Relaxed point defects in ScAl3N4 (Amm2)

Each is one defect in a periodic cell, named by the atoms that it adds and removes. Nearby atoms may have rearranged, and its site needn't be the most stable one. Unless it was free, the lattice is the bulk crystal's, which may come from another functional.

One N vacancy (Al27N35Sc9, charge -3), loosely relaxed in r2SCAN:
71
Lattice="9.5206 0 0 3.1735 0 -9.0105 0 9.5798 -4.5052" pbc="T T T"
Sc 3.348 9.573 -13.39
N 11.134 9.578 -12.258
N 7.909 9.577 -12.224
Al 4.748 7.934 -11.381
Al 7.918 7.99 -11.253
Al 11.127 8.01 -11.268
Al 7.938 4.784 -11.249
N 3.166 4.68 -10.208
N 6.354 4.685 -10.21
N 9.532 4.7 -10.197
N 3.182 8.054 -10.199
N 6.325 8.073 -10.218
N 9.527 8.071 -10.214
Al 3.181 9.576 -9.056
Sc 9.497 0.008 -8.989
Al 3.187 3.171 -9.023
Al 6.33 3.182 -9.027
Al 9.532 3.193 -9.026
Sc 3.201 6.378 -9.004
Sc 6.331 6.39 -9.026
Sc 9.504 6.396 -9.008
Sc 6.217 0.003 -8.921
N 7.937 3.205 -7.89
N 11.11 3.198 -7.87
N 4.763 3.369 -7.902
N 1.591 9.566 -7.902
N 11.111 6.392 -7.761
N 7.919 6.399 -7.744
N 4.766 6.464 -7.721
Al 4.761 1.647 -6.888
Al 7.919 1.584 -6.756
Al 11.127 1.566 -6.762
Al 1.589 4.818 -6.753
Al 7.931 4.814 -6.75
Al 4.764 4.875 -6.738
Al 1.584 7.976 -6.739
Al 4.754 8.035 -6.719
Al 7.94 7.983 -6.738
N 3.19 1.512 -5.705
N 6.333 1.512 -5.715
N 9.524 1.515 -5.71
N 3.172 4.89 -5.697
N 6.354 4.905 -5.685
N 9.52 4.878 -5.701
N 3.162 7.91 -5.687
N 6.36 7.907 -5.684
N 9.519 7.907 -5.69
Al 6.329 0.003 -4.557
Al 9.531 0.001 -4.543
Sc 3.199 3.187 -4.507
Sc 6.329 3.189 -4.521
Sc 9.523 3.188 -4.5
Al 3.15 6.398 -4.522
Al 6.355 6.403 -4.518
Al 9.536 6.398 -4.519
N 4.762 0.021 -3.398
N 7.928 0.002 -3.401
N 1.586 6.22 -3.393
N 4.762 6.385 -3.392
N 7.935 6.375 -3.368
N 1.596 3.127 -3.253
N 7.926 3.177 -3.255
N 4.765 3.189 -3.22
Al 7.936 4.753 -2.25
Al 1.586 1.568 -2.224
Al 4.756 1.592 -2.219
Al 7.943 1.6 -2.235
Al 1.588 4.703 -2.242
N 3.172 1.676 -1.182
N 6.359 1.695 -1.184
N 9.517 1.657 -1.179

One N vacancy (Al27N35Sc9, charge -1), loosely relaxed in r2SCAN:
71
Lattice="9.5206 0 0 3.1735 0 -9.0105 0 9.5798 -4.5052" pbc="T T T"
Sc 3.337 9.572 -13.348
Al 4.759 7.929 -11.375
Al 7.926 8.001 -11.27
Al 11.118 7.998 -11.272
N 3.169 4.674 -10.21
N 6.355 4.683 -10.202
N 9.522 4.704 -10.203
N 3.185 8.068 -10.216
N 6.338 8.071 -10.215
N 9.522 8.075 -10.213
Sc 9.523 0.011 -9.011
Al 3.191 3.177 -9.018
Al 6.332 3.182 -9.014
Al 9.522 3.199 -9.027
Sc 3.186 6.378 -9.03
Sc 6.333 6.387 -9.021
Sc 9.521 6.393 -9.017
Al 3.188 9.577 -9.047
Al 9.523 9.578 -9.035
Sc 6.181 -0.001 -8.83
N 7.937 3.203 -7.878
N 11.106 3.198 -7.88
N 4.761 3.362 -7.887
N 1.591 9.561 -7.895
N 7.916 0.003 -7.769
N 11.131 -0.001 -7.772
N 7.931 6.405 -7.761
N 11.115 6.396 -7.766
N 4.756 6.46 -7.752
Al 4.763 1.648 -6.882
Al 7.929 1.584 -6.767
Al 11.117 1.58 -6.769
Al 1.592 4.817 -6.758
Al 7.931 4.82 -6.758
Al 4.76 4.884 -6.747
Al 1.592 7.971 -6.739
Al 4.74 8.014 -6.731
Al 7.946 7.983 -6.738
N 3.188 1.501 -5.72
N 6.341 1.508 -5.717
N 9.524 1.506 -5.706
N 3.174 4.902 -5.693
N 6.351 4.899 -5.685
N 9.518 4.883 -5.706
N 3.161 7.936 -5.657
N 6.348 7.909 -5.686
N 9.533 7.92 -5.669
Al 6.334 0.002 -4.54
Sc 3.184 3.189 -4.53
Sc 6.34 3.187 -4.522
Sc 9.528 3.191 -4.514
Al 3.151 6.4 -4.507
Al 6.351 6.399 -4.516
Al 9.538 6.389 -4.517
N 4.76 0.021 -3.376
N 7.932 0.001 -3.386
N 1.582 6.223 -3.381
N 4.762 6.389 -3.374
N 7.936 6.383 -3.374
N 1.598 3.12 -3.263
N 4.758 3.188 -3.252
N 7.935 3.178 -3.26
Al 4.756 4.77 -2.255
Al 7.937 4.761 -2.257
Al 1.593 1.569 -2.23
Al 4.741 1.61 -2.229
Al 7.95 1.6 -2.234
Al 1.591 4.694 -2.247
N 3.166 1.648 -1.151
N 9.532 1.643 -1.159
N 6.348 1.694 -1.187

One N vacancy (Al27N35Sc9, charge -2, atomic moments summing to 0.5 μB), relaxed in r2SCAN:
71
Lattice="9.5206 0 0 3.1735 0 -9.0105 0 9.5798 -4.5052" pbc="T T T"
Sc 3.332 9.572 -13.431
Sc 6.189 9.575 -13.422
Al 4.755 7.954 -11.396
Al 7.92 8.008 -11.271
Al 11.125 8.01 -11.27
N 3.165 4.692 -10.203
N 6.358 4.686 -10.21
N 9.526 4.708 -10.193
N 3.19 8.064 -10.208
N 6.334 8.077 -10.214
N 9.519 8.068 -10.209
Sc 9.521 0.013 -8.998
Al 3.178 3.183 -9.019
Al 6.341 3.183 -9.019
Al 9.523 3.2 -9.021
Sc 3.18 6.391 -9.008
Sc 6.332 6.387 -9.038
Sc 9.529 6.401 -9
Al 3.182 9.577 -9.048
N 7.938 3.205 -7.875
N 11.103 3.204 -7.871
N 4.762 3.356 -7.893
N 1.591 9.559 -7.92
N 7.924 0.001 -7.756
N 11.124 0.001 -7.756
N 7.922 6.394 -7.771
N 4.769 6.454 -7.756
N 11.113 6.407 -7.737
Al 4.76 1.615 -6.903
Al 7.922 1.575 -6.769
Al 11.125 1.572 -6.764
Al 7.935 4.817 -6.758
Al 4.758 4.877 -6.754
Al 1.591 4.819 -6.746
Al 1.591 8.017 -6.687
Al 4.754 8.005 -6.732
Al 7.936 7.971 -6.745
N 3.195 1.508 -5.709
N 6.336 1.505 -5.714
N 9.519 1.512 -5.705
N 3.18 4.882 -5.687
N 6.351 4.909 -5.694
N 9.515 4.869 -5.696
N 3.204 7.892 -5.672
N 6.352 7.91 -5.685
N 9.489 7.881 -5.684
Al 6.332 0.004 -4.54
Al 9.529 0 -4.535
Sc 3.178 3.178 -4.505
Sc 6.338 3.194 -4.541
Sc 9.534 3.179 -4.493
Al 3.163 6.392 -4.511
Al 6.351 6.402 -4.516
Al 9.528 6.387 -4.517
N 4.76 0.022 -3.374
N 7.931 0.004 -3.386
N 1.584 6.219 -3.387
N 4.767 6.385 -3.37
N 7.931 6.383 -3.369
N 4.775 3.197 -3.256
N 7.919 3.194 -3.268
N 1.595 3.099 -3.232
Al 4.764 4.774 -2.251
Al 7.936 4.768 -2.254
Al 1.589 1.519 -2.173
Al 4.754 1.621 -2.23
Al 7.938 1.618 -2.238
Al 1.586 4.69 -2.244
N 3.209 1.683 -1.164
N 6.35 1.699 -1.184
N 9.484 1.684 -1.169

One Al vacancy (Al26N36Sc9, charge -2, atomic moments summing to 0.7 μB), loosely relaxed in r2SCAN:
71
Lattice="9.5206 0 0 3.1735 0 -9.0105 0 9.5798 -4.5052" pbc="T T T"
N 4.739 9.382 -12.349
N 7.958 9.565 -12.263
N 11.089 9.561 -12.269
Al 4.757 7.966 -11.254
Al 7.926 8.002 -11.251
Al 11.114 8 -11.254
N 3.147 4.719 -10.264
N 6.379 4.716 -10.262
N 9.52 4.705 -10.215
N 3.165 8.027 -10.168
N 6.351 8.029 -10.17
N 9.522 8.069 -10.188
Sc 3.198 0.017 -8.988
Sc 6.307 0.04 -8.954
Al 3.212 3.231 -9.039
Al 6.312 3.231 -9.033
Al 9.521 3.2 -9.037
Sc 3.188 6.34 -8.994
Sc 6.332 6.341 -8.998
Sc 9.525 6.38 -9.014
Al 3.16 9.527 -8.988
Al 6.366 9.545 -8.999
Al 9.521 9.568 -9.004
N 4.759 3.506 -8.056
N 7.941 3.19 -7.891
N 11.105 3.195 -7.893
N 7.942 6.375 -7.76
N 7.955 9.549 -7.829
N 1.568 9.552 -7.83
N 11.104 6.381 -7.748
N 4.761 6.478 -7.74
Al 7.951 1.562 -6.762
Al 11.091 1.562 -6.782
Al 1.593 4.797 -6.752
Al 4.762 4.848 -6.793
Al 7.93 4.795 -6.758
Al 7.947 7.947 -6.736
Al 1.584 7.954 -6.716
Al 4.751 8.009 -6.732
N 9.534 1.487 -5.685
N 3.178 4.905 -5.703
N 6.349 4.904 -5.708
N 9.52 4.863 -5.692
N 3.178 7.917 -5.673
N 6.353 7.901 -5.693
N 9.513 7.871 -5.679
N 2.897 1.443 -5.524
N 6.62 1.45 -5.528
Sc 3.194 3.184 -4.551
Sc 6.333 3.165 -4.57
Sc 9.516 3.169 -4.512
Al 3.166 6.402 -4.52
Al 6.347 6.395 -4.534
Al 9.529 6.381 -4.513
N 4.763 0.017 -3.357
N 1.587 6.332 -3.377
N 4.77 6.398 -3.387
N 7.925 6.393 -3.386
N 1.6 3.182 -3.273
N 4.769 3.19 -3.273
N 7.915 3.201 -3.27
Al 4.75 1.634 -2.251
Al 7.94 1.625 -2.252
Al 1.591 4.753 -2.267
Al 4.769 4.775 -2.286
Al 7.923 4.778 -2.281
Al 1.591 1.621 -2.24
N 3.174 1.715 -1.189
N 6.347 1.7 -1.194
N 9.523 1.718 -1.196
Sc 6.347 0.003 -0.016

One interstitial N atom (Al27N37Sc9, charge +1, atomic moments summing to 1.4 μB), loosely relaxed in r2SCAN:
73
Lattice="9.5206 0 0 3.1735 0 -9.0105 0 9.5798 -4.5052" pbc="T T T"
N 7.946 6.381 -11.595
Al 4.782 4.752 -11.239
Al 11.13 4.751 -11.243
Al 4.778 8.023 -11.239
Al 11.133 8.026 -11.244
Al 7.947 4.522 -10.983
Al 7.95 8.244 -10.983
N 3.194 4.7 -10.192
N 3.193 8.07 -10.187
N 6.314 4.627 -10.106
N 9.592 4.619 -10.124
N 6.314 8.143 -10.109
N 9.594 8.152 -10.122
Sc 9.553 6.385 -9.051
Al 6.332 3.136 -8.954
Al 9.576 3.127 -8.975
Al 3.192 3.184 -9.014
Sc 3.192 6.383 -9.005
Sc 6.362 6.385 -9.017
N 7.964 3.172 -7.877
N 11.137 3.165 -7.862
N 4.783 0.002 -7.753
N 11.129 0.004 -7.758
N 4.76 3.167 -7.849
N 4.787 6.381 -7.755
N 7.974 6.392 -7.795
N 11.108 6.386 -7.769
N 7.952 0.007 -7.716
Al 4.778 4.789 -6.78
Al 7.987 4.791 -6.804
Al 11.1 4.784 -6.793
Al 1.581 7.99 -6.795
Al 4.781 7.974 -6.783
Al 7.985 7.996 -6.809
Al 4.772 1.569 -6.731
Al 7.954 1.609 -6.727
Al 11.135 1.573 -6.737
N 6.402 4.852 -5.764
N 3.167 7.916 -5.758
N 6.403 7.923 -5.768
N 3.194 1.498 -5.671
N 6.363 1.535 -5.666
N 9.547 1.537 -5.68
N 3.165 4.843 -5.749
N 9.54 4.893 -5.698
N 9.54 7.899 -5.702
Al 3.019 6.382 -4.723
Al 6.55 6.389 -4.732
Al 3.188 0.003 -4.504
Al 6.336 0.058 -4.458
Al 9.575 0.068 -4.472
Sc 3.198 3.19 -4.502
Sc 6.359 3.221 -4.494
Sc 9.543 3.214 -4.499
Al 9.542 6.397 -4.525
Sc 3.196 9.55 -4.491
Sc 6.364 9.552 -4.493
N 4.791 6.396 -3.9
N 1.613 0.032 -3.354
N 4.762 0.016 -3.35
N 7.965 0.037 -3.376
N 1.629 6.388 -3.375
N 7.934 6.389 -3.379
N 7.946 3.195 -3.252
N 1.62 3.195 -3.248
N 4.774 3.179 -3.21
Al 1.616 1.624 -2.227
Al 4.768 1.58 -2.216
Al 7.954 1.623 -2.234
N 6.366 1.654 -1.167
N 9.543 1.695 -1.183
N 3.191 1.664 -1.146
Sc 0.022 0.009 -0.005

One interstitial N atom (Al27N37Sc9, charge +3), loosely relaxed in r2SCAN:
73
Lattice="9.5206 0 0 3.1735 0 -9.0105 0 9.5798 -4.5052" pbc="T T T"
Sc 3.182 9.573 -13.497
Sc 9.511 9.566 -13.494
N 11.101 6.388 -11.576
Al 7.919 4.744 -11.239
Al 4.777 8.033 -11.244
Al 7.916 8.025 -11.239
Al 11.102 4.296 -10.892
Al 11.107 8.473 -10.886
N 6.345 4.703 -10.183
N 6.344 8.061 -10.182
N 3.208 4.641 -10.134
N 9.483 4.642 -10.127
N 3.214 8.137 -10.129
N 9.482 8.126 -10.127
Sc 6.348 0.018 -9.004
Al 6.348 3.187 -9.008
Sc 3.183 6.39 -9.013
Sc 6.345 6.38 -8.993
Sc 9.514 6.385 -8.996
Al 6.34 9.571 -9.008
Al 3.224 3.12 -8.944
Al 9.465 3.129 -8.927
N 11.111 3.207 -7.876
N 4.776 3.17 -7.845
N 7.909 3.176 -7.829
N 11.118 6.401 -7.766
N 7.912 9.553 -7.844
N 4.758 0.005 -7.749
N 7.937 0 -7.743
N 11.107 0.066 -7.731
N 4.745 6.387 -7.74
N 7.943 6.371 -7.746
Al 1.628 4.798 -6.789
Al 4.724 4.775 -6.784
Al 7.929 4.792 -6.765
Al 7.932 7.948 -6.766
Al 1.627 8.01 -6.794
Al 4.723 8 -6.784
Al 4.768 1.565 -6.722
Al 7.924 1.561 -6.719
Al 11.108 1.658 -6.728
N 3.171 1.524 -5.671
N 6.346 1.488 -5.664
N 9.526 1.514 -5.661
N 6.33 4.847 -5.715
N 3.173 4.897 -5.68
N 9.542 4.858 -5.728
N 3.171 7.899 -5.681
N 6.333 7.903 -5.722
N 9.541 7.915 -5.731
Al 6.007 6.377 -4.777
Al 9.857 6.388 -4.782
Sc 3.177 3.207 -4.489
Sc 6.339 3.168 -4.493
Sc 9.521 3.197 -4.488
Al 3.168 6.399 -4.511
Al 3.218 0.084 -4.435
Al 9.479 0.064 -4.43
N 7.95 6.388 -3.723
N 1.59 0.033 -3.364
N 1.573 6.389 -3.36
N 4.765 6.385 -3.362
N 4.775 0.026 -3.339
N 7.93 3.117 -3.225
N 1.578 3.195 -3.244
N 4.769 3.193 -3.239
Al 7.92 1.529 -2.217
Al 1.589 1.632 -2.22
Al 4.766 1.631 -2.213
Al 1.601 4.745 -2.231
N 3.175 1.7 -1.173
N 9.513 1.674 -1.161
N 6.35 1.677 -1.14

One interstitial N atom (Al27N37Sc9, charge -3), loosely relaxed in r2SCAN:
73
Lattice="9.5206 0 0 3.1735 0 -9.0105 0 9.5798 -4.5052" pbc="T T T"
Sc 12.565 9.338 -13.387
N 7.925 9.544 -12.238
N 4.752 9.572 -12.243
Al 4.746 8.003 -11.251
Al 7.929 7.98 -11.24
Al 11.087 8.349 -11.201
N 3.155 4.566 -10.197
N 9.515 4.589 -10.159
N 6.336 4.679 -10.206
N 6.33 8.061 -10.191
N 9.511 8.134 -10.165
N 3.163 8.167 -10.184
Sc 3.136 6.365 -9.164
Sc 9.548 6.361 -9.08
Al 3.159 3.069 -9.009
Al 9.515 3.07 -8.989
Al 6.333 3.16 -9.037
Sc 6.317 6.365 -9.018
N 7.914 3.117 -7.91
N 4.739 3.153 -7.909
N 11.115 3.277 -7.892
N 7.954 6.308 -7.869
N 4.655 6.367 -7.864
N 11.154 6.425 -7.859
N 7.91 9.443 -7.901
N 11.078 0.39 -7.606
Al 4.714 4.795 -6.823
Al 7.932 4.753 -6.824
Al 1.602 4.87 -6.814
Al 4.722 7.935 -6.819
Al 7.93 7.864 -6.82
Al 1.588 7.975 -6.814
Al 4.758 1.59 -6.73
Al 7.93 1.563 -6.728
Al 11.067 1.836 -6.619
N 6.286 4.848 -5.892
N 9.561 4.884 -5.867
N 6.292 7.808 -5.883
N 9.552 7.841 -5.856
N 6.342 1.533 -5.667
N 3.163 4.91 -5.711
N 3.16 7.897 -5.709
N 3.195 1.616 -5.619
N 9.457 1.635 -5.587
Al 6.558 6.334 -4.555
Al 6.34 0.012 -4.517
Al 3.175 0.073 -4.501
Al 9.483 0.066 -4.486
Al 3.162 6.397 -4.519
Al 9.274 6.355 -4.544
Sc 3.191 3.265 -4.443
Sc 6.477 3.315 -4.446
Sc 9.368 3.384 -4.395
Sc 6.445 9.309 -4.387
N 7.903 5.088 -3.875
N 7.914 7.581 -3.836
N 1.587 0.032 -3.396
N 4.745 0.005 -3.388
N 1.534 6.377 -3.348
N 4.783 6.364 -3.35
N 1.553 3.178 -3.24
N 4.814 3.175 -3.225
N 7.906 2.738 -3.098
Al 1.537 1.587 -2.23
Al 4.8 1.576 -2.221
Al 7.903 4.361 -2.203
Al 1.557 4.744 -2.248
Al 4.781 4.747 -2.236
Al 7.916 1.298 -2.114
N 3.165 1.673 -1.208
N 6.316 1.49 -1.066
N 9.533 1.493 -1.084
Sc 3.167 0.001 0

One interstitial N atom (Al27N37Sc9, charge +2, atomic moments summing to 0.7 μB), loosely relaxed in r2SCAN:
73
Lattice="9.5206 0 0 3.1735 0 -9.0105 0 9.5798 -4.5052" pbc="T T T"
Sc 6.372 9.557 -13.496
Sc 9.54 9.562 -13.503
N 7.948 6.355 -11.605
Al 11.143 8.03 -11.251
Al 4.771 8.022 -11.246
Al 7.939 4.463 -10.965
Al 7.96 8.287 -10.964
N 3.189 4.704 -10.199
N 3.196 8.068 -10.192
N 6.313 4.637 -10.121
N 9.581 4.639 -10.142
N 6.326 8.125 -10.129
N 9.594 8.137 -10.133
Sc 3.198 0.009 -9.01
Al 6.327 3.139 -8.951
Al 9.571 3.134 -8.97
Al 3.192 3.191 -9.018
Sc 3.192 6.382 -9.011
Sc 6.361 6.381 -9.008
Sc 9.555 6.385 -9.031
Al 3.192 9.577 -9.013
N 7.957 3.174 -7.87
N 11.135 3.168 -7.864
N 4.788 0.001 -7.752
N 11.127 0.007 -7.759
N 4.76 3.173 -7.847
N 4.784 6.38 -7.762
N 7.969 6.394 -7.788
N 11.116 6.386 -7.764
N 7.957 0.014 -7.716
Al 4.775 4.795 -6.783
Al 7.989 4.789 -6.805
Al 11.095 4.779 -6.799
Al 1.577 7.993 -6.8
Al 4.781 7.965 -6.787
Al 7.996 8.002 -6.81
Al 4.77 1.569 -6.73
Al 7.955 1.611 -6.723
Al 11.135 1.571 -6.733
N 6.4 7.926 -5.763
N 3.194 1.496 -5.669
N 6.362 1.523 -5.664
N 9.547 1.528 -5.674
N 3.17 4.844 -5.74
N 6.393 4.859 -5.75
N 9.54 4.889 -5.7
N 3.175 7.912 -5.745
N 9.544 7.9 -5.698
Al 2.932 6.378 -4.767
Al 6.63 6.397 -4.776
Al 6.339 0.052 -4.455
Al 9.578 0.064 -4.464
Sc 3.193 3.184 -4.5
Sc 6.358 3.21 -4.495
Sc 9.542 3.211 -4.497
Al 9.539 6.393 -4.532
N 4.801 6.442 -3.81
N 1.62 0.029 -3.351
N 7.964 0.035 -3.371
N 1.626 6.389 -3.39
N 7.932 6.395 -3.392
N 4.766 0.005 -3.346
N 7.943 3.198 -3.255
N 1.618 3.193 -3.249
N 4.772 3.167 -3.217
Al 1.61 1.627 -2.223
Al 4.771 1.574 -2.216
Al 7.956 1.629 -2.234
Al 1.595 4.749 -2.238
Al 7.962 4.752 -2.246
N 6.367 1.664 -1.163
N 9.54 1.696 -1.176
N 3.191 1.666 -1.146

One interstitial N atom (Al27N37Sc9, charge -2, atomic moments summing to 0.8 μB), relaxed in r2SCAN:
73
Lattice="9.5206 0 0 3.1735 0 -9.0105 0 9.5798 -4.5052" pbc="T T T"
N 4.751 9.572 -12.252
N 7.928 9.555 -12.242
Al 4.746 7.999 -11.256
Al 7.928 7.983 -11.244
Al 11.091 8.315 -11.162
N 3.165 4.57 -10.182
N 9.505 4.591 -10.151
N 6.335 4.676 -10.211
N 6.33 8.063 -10.198
N 9.503 8.131 -10.158
N 3.173 8.152 -10.176
Sc 3.145 6.361 -9.137
Sc 9.541 6.362 -9.07
Al 3.166 3.076 -9.002
Al 9.506 3.078 -8.986
Al 6.332 3.16 -9.037
Sc 6.317 6.366 -9.029
N 7.911 3.126 -7.903
N 4.744 3.151 -7.901
N 11.111 3.248 -7.89
N 7.943 6.321 -7.86
N 7.908 9.472 -7.899
N 4.675 6.365 -7.848
N 11.146 6.411 -7.848
N 11.081 0.31 -7.647
Al 1.599 4.85 -6.813
Al 4.721 4.79 -6.817
Al 7.928 4.761 -6.83
Al 4.726 7.938 -6.816
Al 7.927 7.88 -6.826
Al 1.593 7.971 -6.815
Al 4.756 1.584 -6.734
Al 7.928 1.569 -6.728
Al 11.075 1.78 -6.653
N 6.296 4.848 -5.863
N 9.55 4.881 -5.852
N 6.299 7.819 -5.861
N 9.548 7.851 -5.848
N 6.338 1.533 -5.665
N 3.163 4.895 -5.71
N 3.162 7.894 -5.709
N 3.187 1.589 -5.639
N 9.474 1.62 -5.603
Al 6.487 6.338 -4.568
Al 9.35 6.363 -4.565
Al 6.336 0.007 -4.52
Al 3.178 0.06 -4.499
Al 9.486 0.061 -4.486
Sc 3.181 3.243 -4.458
Sc 6.431 3.291 -4.462
Al 3.162 6.39 -4.525
Sc 3.168 9.578 -4.509
Sc 9.402 3.36 -4.417
Sc 6.409 9.344 -4.416
Sc 9.428 9.369 -4.41
N 7.913 5.231 -3.77
N 7.917 7.463 -3.754
N 1.587 0.027 -3.395
N 4.747 0.002 -3.386
N 1.535 6.374 -3.364
N 4.783 6.365 -3.363
N 1.549 3.177 -3.245
N 4.801 3.172 -3.234
N 7.905 2.816 -3.137
Al 1.545 1.586 -2.234
Al 4.788 1.576 -2.227
Al 7.908 4.396 -2.158
Al 1.558 4.746 -2.247
Al 4.775 4.747 -2.239
Al 7.914 1.35 -2.144
N 3.163 1.672 -1.207
N 6.319 1.514 -1.086
N 9.526 1.516 -1.103

One interstitial Sc atom (Al27N36Sc10, charge +3), loosely relaxed in r2SCAN:
73
Lattice="9.5206 0 0 3.1735 0 -9.0105 0 9.5798 -4.5052" pbc="T T T"
N 7.955 9.535 -12.303
N 4.725 9.564 -12.33
Al 4.73 4.777 -11.256
Al 4.745 7.991 -11.301
Al 7.956 7.986 -11.263
Al 11.129 8.112 -11.307
Al 7.763 4.705 -11.222
Al 11.356 3.601 -10.514
N 6.341 8.008 -10.25
N 9.589 4.582 -10.179
N 6.302 4.677 -10.153
N 3.172 8.101 -10.227
N 9.554 8.061 -10.229
N 3.278 4.605 -10.049
Al 6.323 9.492 -9.086
Al 9.55 9.574 -9.075
Al 6.349 3.176 -8.978
Sc 3.172 6.401 -9.05
Sc 6.335 6.382 -8.998
Sc 9.553 6.371 -9.041
Al 9.427 3.139 -8.901
Al 3.348 3.186 -8.761
N 7.935 9.512 -7.995
N 11.12 3.241 -7.905
N 11.122 0.108 -7.793
N 7.906 3.172 -7.813
N 7.956 6.353 -7.783
N 11.118 6.418 -7.786
N 4.865 3.174 -7.729
N 4.749 6.394 -7.746
Al 4.754 1.488 -6.752
Al 7.949 1.503 -6.765
Al 11.111 1.62 -6.753
Al 1.593 4.866 -6.755
Al 1.605 8.006 -6.797
Al 4.705 8.039 -6.848
Al 7.981 7.966 -6.847
Al 7.961 4.827 -6.733
Al 4.767 4.854 -6.705
N 6.332 8.083 -5.905
N 6.354 1.361 -5.765
N 9.543 7.962 -5.78
N 3.178 1.541 -5.71
N 9.523 1.525 -5.706
N 3.176 4.89 -5.691
N 9.534 4.91 -5.689
N 3.187 7.898 -5.709
N 6.39 4.934 -5.576
Al 6.272 6.673 -4.814
Sc 6.269 3.019 -4.696
Al 3.155 0.031 -4.554
Al 9.551 6.478 -4.596
Sc 3.141 3.209 -4.523
Sc 9.503 3.216 -4.534
Al 3.155 6.391 -4.537
Sc 3.172 9.575 -4.531
N 7.908 6.748 -3.644
N 1.579 0.048 -3.388
N 4.74 0.049 -3.433
N 4.86 6.335 -3.381
N 1.575 6.38 -3.383
N 7.835 3.135 -3.284
N 1.547 3.227 -3.273
N 4.804 3.23 -3.298
Sc 6.942 5.098 -3.129
Al 7.83 1.397 -2.381
Al 4.731 1.631 -2.278
Al 1.559 1.66 -2.279
N 3.144 1.715 -1.195
N 6.352 1.731 -1.209
N 9.357 1.849 -1.219
Sc 9.494 0.048 -0.068
Sc 6.364 0.039 -0.022

One interstitial Sc atom (Al27N36Sc10, charge +2, atomic moments summing to 0.7 μB), loosely relaxed in r2SCAN:
73
Lattice="9.5206 0 0 3.1735 0 -9.0105 0 9.5798 -4.5052" pbc="T T T"
N 7.946 9.53 -12.297
N 4.723 9.561 -12.323
Al 4.743 7.993 -11.292
Al 7.943 7.978 -11.262
Al 11.123 8.128 -11.305
Al 7.834 4.695 -11.207
Al 4.765 4.781 -11.25
Al 11.406 3.791 -10.66
N 9.591 4.565 -10.178
N 6.341 4.675 -10.16
N 6.335 8.01 -10.234
N 3.168 8.107 -10.224
N 9.543 8.063 -10.225
N 3.361 4.605 -9.998
Sc 9.551 6.353 -9.061
Al 6.326 9.5 -9.073
Al 9.536 9.572 -9.064
Al 6.35 3.174 -8.98
Sc 3.169 6.403 -9.047
Sc 6.335 6.372 -8.997
Al 9.46 3.122 -8.926
Al 3.309 3.163 -8.773
N 7.931 9.512 -7.973
N 11.114 3.238 -7.861
N 11.124 0.133 -7.779
N 7.915 3.166 -7.82
N 7.961 6.351 -7.789
N 11.11 6.41 -7.789
N 4.849 3.158 -7.74
N 4.743 6.39 -7.747
Al 4.7 8.037 -6.855
Al 7.948 1.505 -6.766
Al 1.602 8.005 -6.806
Al 7.975 7.961 -6.844
Al 4.756 1.493 -6.749
Al 11.109 1.633 -6.738
Al 4.763 4.838 -6.713
Al 7.955 4.821 -6.739
Al 1.587 4.862 -6.748
N 6.318 8.066 -5.914
N 6.355 1.36 -5.765
N 9.55 7.968 -5.793
N 3.182 1.545 -5.698
N 9.52 1.515 -5.701
N 3.172 4.894 -5.687
N 9.522 4.918 -5.677
N 3.182 7.899 -5.717
N 6.377 4.924 -5.601
Al 6.219 6.656 -4.817
Sc 6.275 3.017 -4.666
Al 3.15 0.034 -4.552
Al 9.547 6.494 -4.596
Sc 3.146 3.214 -4.509
Sc 9.499 3.206 -4.539
Al 3.156 6.395 -4.53
Sc 3.17 9.572 -4.528
N 7.918 6.837 -3.682
N 4.729 0.043 -3.436
N 1.575 0.051 -3.388
N 1.575 6.387 -3.38
N 4.824 6.353 -3.386
N 7.847 3.047 -3.314
N 1.54 3.229 -3.266
N 4.791 3.207 -3.285
Sc 7.021 5.131 -3.213
Al 7.82 1.417 -2.342
Al 4.723 1.616 -2.265
Al 1.544 1.662 -2.267
N 3.129 1.707 -1.191
N 6.313 1.677 -1.19
N 9.367 1.84 -1.204
Sc 9.489 0.041 -0.06
Sc 6.363 0.005 -0.006

One interstitial Al atom (Al28N36Sc9, charge +3), loosely relaxed in r2SCAN:
73
Lattice="9.5206 0 0 3.1735 0 -9.0105 0 9.5798 -4.5052" pbc="T T T"
N 11.101 9.573 -12.261
Al 4.738 8.016 -11.282
Al 7.946 8.045 -11.258
Al 11.125 4.767 -11.226
Al 11.124 8.021 -11.226
N 6.345 4.64 -10.242
N 3.189 4.709 -10.174
N 9.519 4.714 -10.181
N 3.187 8.064 -10.172
N 6.345 8.13 -10.239
N 9.518 8.065 -10.18
Sc 6.343 6.384 -9.291
Sc 3.179 0.02 -8.998
Sc 6.336 0.012 -8.996
Sc 9.535 0.021 -9.016
Al 3.16 3.173 -9.042
Al 6.346 3.161 -9.042
Al 9.544 3.178 -9.043
Sc 3.185 6.385 -9.006
Sc 9.513 6.389 -9.008
N 4.754 3.16 -7.897
N 7.947 3.163 -7.903
N 11.11 3.195 -7.886
N 1.589 9.574 -7.883
N 4.753 0.005 -7.755
N 7.957 0.004 -7.782
N 11.109 6.384 -7.771
N 4.869 6.392 -7.725
N 7.827 6.392 -7.731
Al 7.946 1.561 -6.758
Al 11.108 1.585 -6.762
Al 4.61 4.648 -6.78
Al 8.089 4.652 -6.786
Al 11.109 4.792 -6.766
Al 1.588 7.976 -6.767
Al 4.608 8.129 -6.783
Al 8.088 8.133 -6.786
Al 4.756 1.56 -6.746
Al 6.349 6.392 -6.712
N 3.171 1.512 -5.702
N 6.356 1.525 -5.706
N 9.525 1.511 -5.706
N 3.153 4.871 -5.684
N 6.348 4.924 -5.712
N 9.544 4.878 -5.688
N 3.154 7.893 -5.688
N 6.353 7.858 -5.709
N 9.544 7.898 -5.691
Al 3.157 0.02 -4.537
Al 6.346 0.031 -4.537
Al 9.545 0.023 -4.539
Sc 3.16 3.168 -4.488
Sc 6.361 3.186 -4.51
Sc 9.529 3.171 -4.496
Al 3.161 6.383 -4.509
Al 9.531 6.389 -4.511
Al 6.353 6.392 -4.253
N 4.754 0.037 -3.395
N 7.945 0.043 -3.4
N 1.588 6.383 -3.365
N 4.784 3.191 -3.274
N 7.929 3.221 -3.252
N 4.738 6.388 -3.32
N 7.963 6.393 -3.323
N 1.578 3.172 -3.248
Al 7.94 1.646 -2.25
Al 1.566 4.745 -2.274
Al 1.586 1.598 -2.247
Al 4.762 1.634 -2.247
Al 4.772 4.73 -2.247
N 3.18 1.668 -1.195
N 6.355 1.685 -1.199
N 9.517 1.682 -1.196
